Relaxed structures from a DFT study of the reaction Si (adatom) + Ga (top layer) → Si (top layer) + Ga (adatom) (an adatom's exchange into the top layer) on clean GaN(11-20)

They can include metastable forms and reference structures, such as a clean host or a free molecule. Learned potentials proposed many of the starting structures, and made any amorphous part.

A slab (Ga40H16N40Si), relaxed in r2SCAN+rVV10 with the first 32 atoms held:
97
Lattice="11.0051 0 0 0 10.3482 0 0 0 22.5" pbc="T T F"
H 3.844 2.071 6
H 9.347 2.071 6
H 1.658 4.658 6
H 7.161 4.658 6
H 3.844 7.245 6
H 9.347 7.245 6
H 1.658 9.832 6
H 7.161 9.832 6
H 1.394 2.281 6.458
H 6.897 2.281 6.458
H 4.109 4.868 6.458
H 9.611 4.868 6.458
H 1.394 7.455 6.458
H 6.897 7.455 6.458
H 4.109 10.042 6.458
H 9.611 10.042 6.458
Ga 0.917 0 7.284
Ga 6.42 0 7.284
N 0.917 1.949 7.284
N 6.42 1.949 7.284
Ga 4.585 2.587 7.284
Ga 10.088 2.587 7.284
N 4.585 4.536 7.284
N 10.088 4.536 7.284
Ga 0.917 5.174 7.284
Ga 6.42 5.174 7.284
N 0.917 7.123 7.284
N 6.42 7.123 7.284
Ga 4.585 7.761 7.284
Ga 10.088 7.761 7.284
N 4.585 9.71 7.284
N 10.088 9.71 7.284
Ga 3.656 0.028 8.878
Ga 9.143 0.027 8.861
N 3.688 1.973 8.891
N 9.191 1.972 8.898
Ga 1.861 2.614 8.861
Ga 7.355 2.611 8.867
N 1.817 4.56 8.888
N 7.315 4.558 8.888
Ga 3.649 5.202 8.873
Ga 9.142 5.201 8.863
N 3.689 7.148 8.896
N 9.186 7.148 8.892
Ga 1.861 7.787 8.871
Ga 7.351 7.796 8.873
N 1.824 9.731 8.889
N 7.313 9.739 8.897
N 0.936 1.972 10.436
N 6.428 1.977 10.44
N 10.074 4.571 10.443
N 10.1 9.726 10.444
Ga 0.935 0.025 10.459
Ga 6.395 0.024 10.494
Ga 4.586 2.613 10.469
Ga 10.116 2.625 10.462
N 4.558 4.569 10.465
Ga 0.907 5.209 10.451
Ga 6.396 5.208 10.451
N 0.943 7.159 10.467
N 6.427 7.155 10.454
Ga 4.589 7.797 10.476
Ga 10.106 7.766 10.46
N 4.556 9.745 10.474
Ga 9.134 0.015 11.993
N 7.325 4.552 12.047
N 3.626 1.969 12.079
N 9.208 1.994 12.09
Ga 1.811 2.626 12.074
Ga 7.332 2.606 12.069
N 1.831 4.562 12.06
Ga 9.143 5.141 12.086
Ga 3.648 5.21 12.114
N 9.168 7.106 12.076
N 3.67 7.159 12.102
Ga 1.844 7.763 12.134
Ga 7.347 7.788 12.095
N 1.847 9.723 12.108
N 7.341 9.728 12.057
Ga 3.714 0.026 12.16
Ga 0.731 0.168 13.41
Ga 4.76 2.738 13.42
Ga 0.682 5.236 13.423
Ga 6.229 5.303 13.436
N 0.73 1.996 13.522
N 10.089 4.299 13.544
Ga 4.799 7.936 13.474
Ga 10.222 7.889 13.45
N 6.416 1.989 13.588
Si 10.092 2.569 13.593
N 0.854 7.061 13.645
N 6.45 7.109 13.642
N 4.552 4.549 13.659
N 4.672 9.744 13.678
N 10.038 9.738 13.659
Ga 6.449 0.099 13.751
Ga 8.712 0.755 14.781
